Relaxed structures from a DFT study of F on Te's site at the intrinsic stacking fault on (111) in ZnTe (F-43m)

They can include metastable forms and reference structures, such as a clean host or a free molecule. Learned potentials proposed many of the starting structures, and made any amorphous part.

A guest at one site (FTe95Zn96, charge +1), relaxed in r2SCAN:
192
Lattice="12.9704 -7.4884 0 0 14.9769 0 0 0 28.2747" pbc="T T T"
Zn 4.331 -0.037 0.024
Zn 8.639 7.452 0.024
Te 10.759 -3.725 2.604
Te 8.58 0.01 2.637
Te 6.48 3.74 2.634
Te 10.838 3.718 2.625
Te 2.211 3.763 2.604
Te 0 7.449 2.633
Te 4.389 7.498 2.637
Te 2.131 11.207 2.625
Te 6.49 11.228 2.634
Te 4.128 -0.043 2.66
Te 8.842 7.445 2.66
F 0 14.213 3.152
Zn 6.381 -1.243 3.515
Zn 10.756 -1.213 3.521
Zn 4.341 2.448 3.535
Zn 8.645 2.51 3.524
Zn 6.588 6.246 3.515
Zn 2.213 6.275 3.521
Zn 0 9.928 3.522
Zn 8.629 9.936 3.534
Zn 4.325 9.998 3.524
Zn 11.089 6.165 3.569
Zn 1.882 13.654 3.568
Zn 0 3.064 3.713
Te 8.636 -4.983 6.167
Te 6.467 -1.238 6.156
Te 10.801 -1.242 6.161
Te 0 2.492 6.213
Te 4.333 2.505 6.167
Te 8.652 2.501 6.163
Te 2.169 6.246 6.161
Te 10.846 6.246 6.183
Te 6.503 6.25 6.156
Te 0 9.986 6.166
Te 4.318 9.99 6.163
Te 2.124 13.735 6.183
Zn 8.633 -2.481 7.047
Zn 4.337 5.007 7.047
Zn 8.658 4.997 7.041
Zn 4.312 12.485 7.041
Zn 2.2 1.247 7.066
Zn 6.493 1.252 7.057
Zn 10.812 1.255 7.057
Zn 0 5.025 7.073
Zn 2.158 8.744 7.057
Zn 6.477 8.741 7.056
Zn 10.77 8.736 7.066
Zn 0 12.466 7.11
Te 10.81 -6.234 9.699
Te 4.316 -2.489 9.684
Te 8.641 -2.49 9.687
Te 2.16 1.254 9.699
Te 6.487 1.253 9.694
Te 10.807 1.251 9.696
Te 0 5.003 9.702
Te 4.329 4.998 9.686
Te 8.654 4.999 9.684
Te 2.164 8.739 9.696
Te 6.484 8.741 9.693
Te 0 12.474 9.731
Zn 6.479 -3.737 10.577
Zn 10.802 -3.735 10.583
Zn 0 0.001 10.591
Zn 4.326 0.003 10.584
Zn 8.646 0.003 10.585
Zn 10.8 3.742 10.597
Zn 2.168 3.754 10.583
Zn 6.492 3.751 10.577
Zn 0 7.502 10.591
Zn 4.324 7.491 10.585
Zn 8.644 7.491 10.584
Zn 2.171 11.23 10.597
Te 6.483 -3.741 13.23
Te 10.807 -3.741 13.233
Te 0 0.003 13.24
Te 4.324 0.002 13.234
Te 8.647 0.002 13.235
Te 2.163 3.748 13.233
Te 6.487 3.748 13.23
Te 10.806 3.745 13.244
Te 0 7.493 13.239
Te 4.324 7.49 13.235
Te 8.647 7.49 13.234
Te 2.165 11.233 13.244
Zn 10.807 -6.237 14.126
Zn 4.326 -2.493 14.129
Zn 8.644 -2.494 14.125
Zn 10.807 1.248 14.131
Zn 2.163 1.252 14.126
Zn 6.485 1.252 14.123
Zn 0 4.995 14.124
Zn 4.326 4.994 14.125
Zn 8.644 4.995 14.129
Zn 2.164 8.737 14.131
Zn 6.485 8.74 14.124
Zn 0 12.481 14.129
Te 10.809 -6.24 16.779
Te 4.324 -2.495 16.782
Te 8.646 -2.496 16.779
Te 2.162 1.249 16.779
Te 6.485 1.25 16.778
Te 10.808 1.248 16.783
Te 0 4.992 16.778
Te 4.325 4.993 16.779
Te 8.647 4.993 16.782
Te 2.163 8.736 16.783
Te 6.487 8.738 16.778
Te 0.001 12.48 16.783
Zn 6.485 -3.744 17.662
Zn 10.809 -3.743 17.659
Zn 0.001 0 17.659
Zn 4.324 0.001 17.661
Zn 8.645 0.001 17.661
Zn 2.163 3.745 17.659
Zn 6.486 3.745 17.662
Zn 10.808 3.744 17.665
Zn 0.001 7.488 17.66
Zn 4.326 7.489 17.661
Zn 8.647 7.49 17.661
Zn 2.164 11.233 17.665
Te 6.483 -3.744 20.31
Te 10.808 -3.744 20.307
Te 4.323 -0.001 20.311
Te 8.644 0 20.309
Te 2.163 3.744 20.307
Te 6.488 3.745 20.31
Te 10.807 3.741 20.314
Te 0 7.486 20.308
Te 4.326 7.489 20.309
Te 8.648 7.488 20.311
Te 2.164 11.23 20.315
Te 0 14.975 20.309
Zn 8.645 -4.992 21.177
Zn 6.485 -1.248 21.186
Zn 10.806 -1.247 21.179
Zn 0 2.495 21.174
Zn 4.326 2.497 21.177
Zn 8.645 2.493 21.191
Zn 2.165 6.241 21.179
Zn 6.486 6.24 21.186
Zn 10.809 6.239 21.182
Zn 0 9.981 21.18
Zn 4.327 9.982 21.192
Zn 2.162 13.727 21.182
Te 8.637 -4.987 23.832
Te 6.484 -1.249 23.84
Te 10.804 -1.247 23.833
Te 0 2.496 23.832
Te 4.334 2.501 23.832
Te 8.641 2.49 23.847
Te 2.166 6.241 23.833
Te 6.486 6.24 23.84
Te 10.807 6.236 23.841
Te 0 9.969 23.836
Te 4.33 9.979 23.848
Te 2.163 13.724 23.84
Zn 10.795 -6.233 24.678
Zn 8.646 -2.494 24.715
Zn 6.48 1.24 24.73
Zn 10.803 1.245 24.718
Zn 2.176 1.255 24.678
Zn 0 4.998 24.686
Zn 4.324 4.995 24.715
Zn 8.643 4.987 24.713
Zn 2.167 8.733 24.718
Zn 6.491 8.729 24.73
Zn 0 12.461 24.689
Zn 4.328 12.476 24.713
Te 0 5.021 27.343
Te 10.766 -6.215 27.357
Te 8.643 -2.495 27.371
Te 6.465 1.235 27.388
Te 10.801 1.241 27.374
Te 2.204 1.274 27.357
Te 4.327 4.994 27.37
Te 8.634 4.982 27.37
Te 2.169 8.729 27.374
Te 6.505 8.723 27.388
Te 0 12.422 27.367
Te 4.336 12.471 27.37
Zn 0 14.972 27.666
Zn 10.83 -3.7 28.221
Zn 2.14 3.788 28.22
Zn 8.636 0.001 28.266
Zn 6.477 3.73 28.263
Zn 10.769 3.727 28.26
Zn 0 7.508 28.263
Zn 4.334 7.489 28.266
Zn 2.202 11.215 28.26
Zn 6.493 11.218 28.264

A guest at one site (FTe95Zn96, charge +1), relaxed in r2SCAN:
192
Lattice="12.9704 -7.4884 0 0 14.9769 0 0 0 28.2747" pbc="T T T"
Zn 10.791 -3.79 0.004
Zn 0.281 -0.071 0.037
Zn 4.043 -0.071 0.037
Zn 6.504 3.699 0.004
Zn 2.162 4.315 0.184
Te 6.48 -3.737 2.632
Te 10.799 -3.733 2.636
Te 8.629 0.012 2.625
Te 12.963 0.008 2.631
Te 6.495 3.756 2.636
Te 10.815 3.752 2.632
Te 4.331 7.496 2.631
Te 8.665 7.5 2.625
Te 2.162 11.237 2.636
Te 0.038 0.008 2.653
Te 4.286 0.008 2.653
Te 2.162 3.743 2.683
Zn 8.639 -4.986 3.526
Zn 12.932 -4.991 3.536
Zn 6.474 -1.241 3.511
Zn 10.795 -1.231 3.517
Zn 4.362 2.498 3.536
Zn 8.655 2.503 3.526
Zn 10.82 6.247 3.511
Zn 2.162 6.276 3.542
Zn 6.499 6.258 3.517
Zn 0.003 9.994 3.527
Zn 4.321 9.994 3.527
Zn 2.162 13.717 3.579
Te 8.646 -4.985 6.163
Te 6.478 -1.239 6.154
Te 10.803 -1.24 6.157
Te 0.001 2.505 6.169
Te 4.322 2.505 6.169
Te 8.648 2.503 6.163
Te 12.968 2.501 6.166
Te 6.491 6.249 6.157
Te 10.816 6.25 6.154
Te 2.162 6.254 6.173
Te 4.326 9.989 6.166
Te 2.162 13.724 6.201
Zn 10.806 -6.235 7.049
Zn 8.641 -2.487 7.043
Zn 12.964 -2.484 7.047
Zn 6.488 1.254 7.049
Zn 10.808 1.253 7.05
Zn 4.33 5.005 7.047
Zn 8.654 5.001 7.043
Zn 6.487 8.742 7.05
Zn 4.333 -2.496 7.062
Zn 2.162 1.252 7.055
Zn 12.962 4.992 7.062
Zn 2.162 8.752 7.056
Te 10.809 -6.235 9.69
Te 4.327 -2.493 9.7
Te 8.645 -2.49 9.686
Te 2.162 1.254 9.695
Te 6.485 1.253 9.69
Te 10.807 1.252 9.691
Te -0.001 4.999 9.689
Te 4.325 4.999 9.689
Te 8.649 4.998 9.686
Te 12.967 4.995 9.7
Te 2.162 8.743 9.695
Te 6.487 8.741 9.691
Zn 6.489 -3.741 10.581
Zn 10.807 -3.738 10.574
Zn -0.001 0.005 10.579
Zn 4.325 0.005 10.579
Zn 8.646 0.004 10.576
Zn 10.805 3.747 10.581
Zn 2.162 3.752 10.576
Zn 6.487 3.75 10.574
Zn -0.001 7.495 10.578
Zn 4.325 7.495 10.578
Zn 8.648 7.492 10.577
Zn 2.162 11.239 10.583
Te 6.486 -3.742 13.235
Te 10.808 -3.741 13.23
Te 0 0.003 13.234
Te 4.324 0.003 13.234
Te 8.646 0.003 13.231
Te 2.162 3.748 13.231
Te 6.486 3.748 13.23
Te 10.808 3.747 13.234
Te -0.001 7.492 13.232
Te 4.325 7.492 13.232
Te 8.648 7.491 13.231
Te 2.162 11.237 13.237
Zn 10.808 -6.237 14.118
Zn 4.325 -2.494 14.123
Zn 8.647 -2.493 14.119
Zn 2.162 1.251 14.117
Zn 6.485 1.252 14.118
Zn 10.807 1.251 14.119
Zn -0.001 4.995 14.116
Zn 4.324 4.995 14.116
Zn 8.647 4.996 14.119
Zn 12.969 4.995 14.123
Zn 2.162 8.739 14.118
Zn 6.487 8.739 14.119
Te 10.809 -6.239 16.777
Te 4.326 -2.497 16.782
Te 8.645 -2.493 16.777
Te 2.162 1.248 16.777
Te 6.486 1.249 16.777
Te 10.807 1.25 16.777
Te -0.001 4.994 16.774
Te 4.325 4.994 16.774
Te 8.649 4.995 16.777
Te 12.968 4.992 16.782
Te 2.162 8.736 16.775
Te 6.487 8.739 16.777
Zn 10.807 -3.742 17.648
Zn 2.162 3.745 17.646
Zn 6.488 3.747 17.648
Zn 6.488 -3.745 17.663
Zn 0 0.001 17.654
Zn 4.324 0.001 17.654
Zn 8.647 0.002 17.657
Zn 12.968 0.002 17.651
Zn 10.806 3.743 17.663
Zn 4.326 7.491 17.651
Zn 8.647 7.491 17.657
Zn 2.162 11.231 17.651
Te 6.492 -3.749 20.317
Te 10.799 -3.738 20.301
Te 4.325 -0.003 20.31
Te 8.646 0 20.31
Te 12.966 0.002 20.303
Te 2.162 3.745 20.302
Te 10.803 3.739 20.317
Te 6.495 3.75 20.301
Te 4.328 7.49 20.303
Te 8.648 7.489 20.31
Te 12.969 7.486 20.31
Te 2.162 11.218 20.305
Zn 12.957 -4.984 21.148
Zn 4.338 2.504 21.147
Zn 6.49 -1.252 21.183
Zn 10.808 -1.244 21.185
Zn 8.641 2.489 21.199
Zn 12.965 2.494 21.188
Zn 2.162 6.248 21.156
Zn 6.486 6.244 21.185
Zn 10.804 6.236 21.183
Zn 4.329 9.982 21.188
Zn 8.653 9.978 21.199
Zn 2.162 13.71 21.156
Te 12.928 -4.965 23.827
Te 6.498 -1.256 23.839
Te 10.805 -1.245 23.84
Te 4.366 2.523 23.827
Te 12.963 2.49 23.843
Te 6.489 6.243 23.84
Te 10.796 6.232 23.839
Te 2.162 6.27 23.814
Te 4.332 9.979 23.843
Te 2.162 13.671 23.834
Te 8.667 -5.004 23.857
Te 8.627 2.485 23.857
Zn 2.162 1.243 24.135
Zn 4.364 -2.512 24.73
Zn 8.655 -2.509 24.733
Zn 10.798 1.25 24.735
Zn 0.021 5.038 24.69
Zn 4.303 5.038 24.69
Zn 8.64 4.979 24.733
Zn 12.931 4.976 24.73
Zn 6.496 8.738 24.735
Zn 2.162 8.758 24.733
Zn 6.493 1.213 24.769
Zn 10.801 8.701 24.769
Te 12.921 -2.475 27.348
Te 4.373 5.014 27.348
Te 11.004 -6.281 27.404
Te 8.652 -2.498 27.378
Te 6.291 1.208 27.404
Te 10.742 1.26 27.381
Te 8.642 4.99 27.378
Te 2.162 8.7 27.377
Te 6.552 8.748 27.381
Te 0.03 12.458 27.369
Te 4.293 12.458 27.369
F 2.162 0.489 27.899
Zn 6.487 -3.729 28.268
Zn 8.544 0.007 28.259
Zn 12.919 0.038 28.265
Zn 10.807 3.76 28.268
Zn 4.376 7.526 28.265
Zn 8.751 7.496 28.259
Zn 2.162 11.18 28.266

A guest at one site (FTe95Zn96, charge +1), relaxed in r2SCAN:
192
Lattice="12.9704 -7.4884 0 0 14.9769 0 0 0 28.2747" pbc="T T T"
Zn 10.84 -3.705 -0.003
Zn 4.246 0.279 0.031
Zn 2.365 3.538 0.031
Zn 2.211 11.241 -0.003
Zn 12.477 7.204 0.177
Te 6.466 -3.734 2.619
Te 10.794 -3.741 2.63
Te 4.298 0.029 2.646
Te 8.638 0.002 2.626
Te 2.174 3.708 2.646
Te 6.482 3.743 2.63
Te 10.806 3.734 2.624
Te -0.001 7.467 2.619
Te 4.32 7.48 2.626
Te 8.637 7.491 2.624
Te 2.157 11.219 2.629
Te 0.001 0.001 2.677
Zn 12.951 -4.959 3.529
Zn 6.474 -1.241 3.505
Zn 10.8 -1.244 3.519
Zn 8.638 2.495 3.52
Zn 12.963 2.476 3.51
Zn 2.162 6.228 3.505
Zn 6.479 6.233 3.52
Zn 10.779 6.223 3.536
Zn 4.323 9.975 3.519
Zn 8.626 9.988 3.51
Zn 2.181 13.695 3.529
Zn 4.335 2.503 3.573
Te 6.474 -1.246 6.148
Te 2.158 6.23 6.148
Te 12.964 -4.997 6.162
Te 10.803 -1.25 6.157
Te 4.328 2.499 6.195
Te 8.645 2.492 6.159
Te 12.967 2.487 6.15
Te 6.481 6.24 6.159
Te 10.797 6.234 6.166
Te 4.318 9.98 6.157
Te 8.638 9.986 6.15
Te 2.154 13.726 6.162
Zn 8.637 -2.495 7.036
Zn 12.965 -2.496 7.042
Zn 2.159 1.247 7.049
Zn 10.806 1.245 7.043
Zn 8.634 4.985 7.049
Zn 12.964 4.981 7.041
Zn 2.158 8.727 7.036
Zn 6.481 8.736 7.043
Zn 10.796 8.736 7.041
Zn 4.321 12.476 7.042
Zn 6.491 1.241 7.055
Zn 4.32 5.001 7.055
Te 8.642 -2.497 9.679
Te 12.967 -2.499 9.683
Te 2.157 1.245 9.689
Te 6.485 1.244 9.693
Te 10.806 1.245 9.684
Te 4.32 4.994 9.693
Te 8.642 4.989 9.689
Te 12.966 4.988 9.682
Te 2.158 8.732 9.679
Te 6.481 8.736 9.684
Te 10.803 8.735 9.682
Te 4.319 12.479 9.683
Zn 10.803 -3.745 10.567
Zn 4.32 -0.003 10.573
Zn 8.647 -0.004 10.574
Zn 12.968 -0.002 10.57
Zn 2.158 3.743 10.573
Zn 6.481 3.742 10.576
Zn 10.805 3.741 10.571
Zn 4.32 7.491 10.574
Zn 8.642 7.487 10.571
Zn 12.964 7.485 10.569
Zn 2.158 11.228 10.567
Zn 6.482 11.232 10.57
Te 6.483 -3.744 13.225
Te 10.805 -3.745 13.223
Te 4.322 -0.001 13.228
Te 8.646 -0.002 13.228
Te 12.969 -0.002 13.225
Te 2.16 3.744 13.228
Te 6.482 3.743 13.231
Te 10.806 3.742 13.226
Te 4.321 7.489 13.228
Te 8.643 7.488 13.225
Te 12.967 7.487 13.224
Te 2.16 11.23 13.223
Zn 8.644 -2.497 14.113
Zn 12.967 -2.497 14.112
Zn 2.159 1.247 14.111
Zn 6.484 1.246 14.116
Zn 10.807 1.246 14.113
Zn 4.321 4.993 14.116
Zn 8.645 4.992 14.111
Zn 12.968 4.99 14.11
Zn 2.159 8.735 14.113
Zn 6.482 8.737 14.113
Zn 10.806 8.736 14.109
Zn 4.321 12.479 14.112
Te 10.807 -6.239 16.768
Te 4.323 -2.496 16.771
Te 8.644 -2.495 16.771
Te 2.163 1.249 16.77
Te 6.487 1.247 16.775
Te 10.808 1.246 16.77
Te -0.001 4.993 16.771
Te 4.323 4.996 16.775
Te 8.648 4.994 16.769
Te 2.161 8.734 16.771
Te 6.483 8.738 16.77
Te 0 12.48 16.768
Zn 10.806 -3.743 17.642
Zn 0 0.001 17.64
Zn 4.324 0 17.647
Zn 2.162 3.745 17.647
Zn 6.487 3.746 17.645
Zn 10.809 3.742 17.645
Zn 8.644 7.491 17.644
Zn 2.161 11.23 17.642
Zn 6.484 -3.744 17.651
Zn 8.65 -0.001 17.657
Zn 12.969 0 17.651
Zn 4.323 7.492 17.657
Te 6.485 -3.743 20.303
Te 10.799 -3.738 20.295
Te 0 0 20.295
Te 4.327 0.001 20.304
Te 8.655 -0.002 20.311
Te 2.164 3.748 20.304
Te 10.81 3.74 20.296
Te 6.498 3.752 20.299
Te 0 7.488 20.303
Te 4.325 7.497 20.311
Te 8.643 7.492 20.296
Te 2.161 11.222 20.295
Zn 12.957 -4.984 21.141
Zn 10.803 6.238 21.15
Zn 2.162 13.713 21.141
Zn 6.492 -1.249 21.177
Zn 10.818 -1.249 21.193
Zn 4.34 2.506 21.15
Zn 8.652 2.493 21.182
Zn 12.968 2.495 21.178
Zn 2.163 6.248 21.176
Zn 6.485 6.247 21.181
Zn 4.327 9.994 21.193
Zn 8.644 9.984 21.178
Te 8.643 -4.99 23.834
Te 12.926 -4.968 23.821
Te 6.499 -1.254 23.833
Te 4.374 2.526 23.828
Te 8.656 2.493 23.837
Te 10.783 6.226 23.807
Te 2.163 6.256 23.833
Te 6.487 6.251 23.837
Te 0 9.981 23.834
Te 2.16 13.679 23.821
Te 10.829 -1.259 23.851
Te 4.324 10.008 23.851
Zn 2.166 1.251 24.129
Zn 8.663 -2.495 24.727
Zn 6.52 1.222 24.723
Zn 10.813 1.239 24.728
Zn 4.318 5.036 24.723
Zn 8.629 4.982 24.727
Zn 12.921 4.989 24.684
Zn 6.479 8.746 24.728
Zn 10.78 8.696 24.684
Zn 2.17 8.751 24.727
Zn 4.359 -2.484 24.762
Zn 0.027 5.017 24.763
Te 10.766 -6.208 27.342
Te 0.006 12.428 27.342
Te 8.652 -2.499 27.371
Te 4.262 -2.307 27.397
Te 10.832 1.186 27.374
Te 6.491 1.287 27.362
Te 0.133 4.845 27.397
Te 4.359 4.978 27.362
Te 8.679 5.011 27.371
Te 2.162 8.742 27.371
Te 6.442 8.789 27.374
F 2.82 1.628 27.893
Zn 6.428 -3.658 28.253
Zn 8.635 -0.008 28.262
Zn 10.803 3.681 28.259
Zn 6.532 3.772 28.26
Zn 0.046 7.396 28.253
Zn 4.31 7.483 28.262
Zn 8.589 7.515 28.259

A guest at one site (FTe95Zn96, charge +1), relaxed in r2SCAN:
192
Lattice="12.9704 -7.4884 0 0 14.9769 0 0 0 28.2747" pbc="T T T"
Zn 10.763 -3.719 0.041
Zn 12.93 0.044 -0.001
Zn 6.501 3.738 0.011
Zn 8.588 7.497 -0.001
Zn 2.173 11.217 0.01
Zn 2.149 4.312 0.187
Zn 12.472 7.212 0.187
Te 4.226 0.053 2.435
Te 6.44 -3.719 2.624
Te 8.6 0.023 2.624
Te 12.934 0.017 2.64
Te 6.466 3.761 2.64
Te 10.783 3.76 2.636
Te 4.295 7.498 2.636
Te 8.612 7.507 2.64
Te 2.136 11.237 2.639
Te 12.944 -7.469 2.69
Te 10.75 -3.713 2.659
Te 2.13 3.755 2.691
Zn 6.388 -1.195 3.437
Zn 12.89 -4.948 3.541
Zn 2.182 -1.245 3.5
Zn 10.76 -1.208 3.536
Zn 4.328 2.473 3.5
Zn 8.624 2.509 3.53
Zn 12.94 2.512 3.535
Zn 6.454 6.256 3.535
Zn 4.298 9.994 3.53
Zn 8.587 10.002 3.536
Zn 10.751 6.243 3.557
Zn 2.128 6.286 3.558
Te 2.146 -1.234 6.14
Te 6.434 -1.222 6.099
Te 4.3 2.497 6.14
Te 12.945 -4.981 6.172
Te 10.776 -1.231 6.17
Te 8.624 2.506 6.168
Te 12.948 2.507 6.171
Te 6.461 6.249 6.171
Te 2.135 6.254 6.184
Te 10.78 6.251 6.183
Te 4.301 9.994 6.168
Te 8.613 9.999 6.17
Zn 4.305 -2.482 7.043
Zn 8.594 -2.47 7.025
Zn 2.145 1.254 7.046
Zn 6.46 1.251 7.043
Zn 4.302 4.992 7.046
Zn 12.956 5.005 7.046
Zn 12.937 -2.481 7.058
Zn 10.785 1.263 7.063
Zn 8.618 4.996 7.063
Zn 6.457 8.744 7.063
Zn 2.141 8.754 7.064
Zn 10.776 8.753 7.058
Te 4.311 -2.49 9.685
Te 8.621 -2.486 9.673
Te 12.952 -2.492 9.696
Te 6.469 1.249 9.685
Te 2.148 1.251 9.686
Te 10.794 1.253 9.701
Te 4.308 4.99 9.688
Te 8.632 4.995 9.701
Te 12.961 5 9.688
Te 2.148 8.741 9.701
Te 6.469 8.74 9.701
Te 10.792 8.743 9.696
Zn 6.471 -3.738 10.583
Zn 10.784 -3.735 10.576
Zn 4.311 0.003 10.581
Zn 8.63 0.002 10.583
Zn 12.957 0.004 10.588
Zn 2.146 3.746 10.581
Zn 6.47 3.742 10.582
Zn 10.8 3.751 10.584
Zn 4.31 7.486 10.584
Zn 8.633 7.491 10.588
Zn 12.958 7.494 10.581
Zn 2.152 11.24 10.583
Te 6.485 -3.745 13.238
Te 10.803 -3.747 13.233
Te 4.319 -0.003 13.235
Te 8.643 -0.008 13.238
Te 12.968 -0.005 13.241
Te 2.156 3.739 13.236
Te 6.481 3.738 13.236
Te 10.809 3.743 13.238
Te 4.32 7.481 13.238
Te 8.646 7.485 13.241
Te 12.967 7.487 13.236
Te 2.16 11.231 13.236
Zn 10.808 -6.241 14.13
Zn 8.649 -2.503 14.139
Zn 12.966 -2.503 14.13
Zn 2.159 1.244 14.128
Zn 6.483 1.242 14.128
Zn 10.805 1.244 14.123
Zn 4.319 4.983 14.129
Zn 8.643 4.987 14.126
Zn 2.16 8.734 14.126
Zn 6.482 8.733 14.124
Zn 0.001 12.48 14.129
Zn 4.323 12.478 14.128
Te 8.673 -2.516 16.799
Te 2.171 1.238 16.787
Te 6.495 1.234 16.785
Te 10.817 1.239 16.779
Te 0.009 4.98 16.79
Te 4.327 4.976 16.787
Te 8.651 4.98 16.783
Te 2.17 8.731 16.783
Te 6.493 8.727 16.78
Te 10.819 8.727 16.79
Te 0.011 12.478 16.787
Te 4.336 12.472 16.785
Zn 10.836 -3.765 17.702
Zn 0.011 -0.004 17.676
Zn 4.333 -0.011 17.667
Zn 8.66 -0.015 17.664
Zn 2.167 3.729 17.676
Zn 6.491 3.729 17.668
Zn 10.819 3.736 17.655
Zn 0.009 7.48 17.66
Zn 4.332 7.475 17.655
Zn 8.654 7.477 17.66
Zn 2.173 11.227 17.667
Zn 6.5 11.222 17.664
Te 6.511 -3.761 20.314
Te 0.02 -0.01 20.334
Te 4.343 -0.015 20.32
Te 8.67 -0.021 20.314
Te 2.177 3.725 20.335
Te 6.497 3.723 20.321
Te 10.829 3.733 20.305
Te 0.015 7.476 20.311
Te 4.34 7.47 20.304
Te 8.661 7.475 20.311
Te 2.182 11.226 20.32
Te 10.868 -3.783 20.365
Zn 8.674 -5.007 21.191
Zn 2.182 -1.254 21.2
Zn 6.507 -1.265 21.189
Zn 10.831 -1.271 21.19
Zn 4.334 2.475 21.202
Zn 8.671 2.48 21.172
Zn 2.177 6.23 21.179
Zn 6.501 6.223 21.181
Zn 10.822 6.226 21.179
Zn 0.019 9.973 21.181
Zn 4.346 9.965 21.171
Zn 0.064 2.455 21.296
Te 8.685 -5.008 23.847
Te 6.503 -1.262 23.841
Te 10.838 -1.279 23.847
Te 8.695 2.484 23.824
Te 2.17 6.237 23.837
Te 6.504 6.223 23.839
Te 10.813 6.229 23.837
Te 4.355 9.942 23.823
Te 0.02 9.97 23.839
Te 4.367 2.484 23.868
Te 2.191 13.688 23.866
Te 0.146 2.408 23.991
Zn 10.857 -6.254 24.693
Zn 8.662 -2.509 24.714
Zn 6.546 1.247 24.694
Zn 10.839 1.223 24.715
Zn 0.033 4.952 24.694
Zn 4.328 4.993 24.684
Zn 8.657 4.97 24.719
Zn 12.969 4.982 24.683
Zn 2.182 8.733 24.719
Zn 6.519 8.716 24.716
Zn 4.353 12.422 24.692
Zn 2.369 1.122 24.908
F 2.8 0.872 26.85
Te 6.469 1.274 27.336
Te 4.292 12.475 27.335
Te 10.754 -6.204 27.363
Te 8.628 -2.488 27.369
Te 12.909 -2.469 27.363
Te 10.771 1.251 27.367
Te 12.967 4.949 27.353
Te 4.357 5.013 27.353
Te 8.635 5.007 27.372
Te 2.141 8.735 27.372
Te 6.462 8.763 27.368
Zn 4.228 0.049 27.984
Zn 6.462 -3.716 28.263
Zn 8.607 0.003 28.262
Zn 10.773 3.73 28.269
Zn 4.316 7.522 28.269
